Relaxed crystal structures

LiBa2ReO6 (Fm-3m), relaxed in PBE:
{"group": "Fm-3m", "cell": {"a": 8.187}, "sites": [["Ba", "8c", 0.25, 0.25, 0.25], ["Li", "4b", 0.5, 0.5, 0.5], ["Re", "4a", 0, 0, 0], ["O", "24e", 0.2315, 0, 0]]}

Li4OsN4 (P42/nmc), relaxed in PBE:
{"group": "P4_2/nmc", "origin": 2, "cell": {"a": 6.712, "c": 4.995}, "sites": [["Li", "8f", 0.531, 0.469, 0.25], ["Os", "2a", 0.75, 0.25, 0.75], ["N", "8g", 0.25, 0.5296, 0.0468]]}

Li2ReN3 (Cmc21), relaxed in PBE:
{"group": "Cmc2_1", "cell": {"a": 9.757, "b": 5.779, "c": 5.362}, "sites": [["Li", "8b", 0.1686, 0.3426, 0], ["Re", "4a", 0, 0.1591, 0.4966], ["N", "8b", 0.1461, 0.3139, 0.4011], ["N", "4a", 0, 0.1408, 0.8511]]}

Li2ReN3 (Imm2), relaxed in PBE:
{"group": "Imm2", "cell": {"a": 9.695, "b": 3.256, "c": 4.713}, "sites": [["Re", "2a", 0, 0, 0], ["N", "2b", 0, 0.5, 0.2137], ["N", "4c", 0.1457, 0, 0.7786], ["Li", "4c", 0.3309, 0, 0.0078]]}
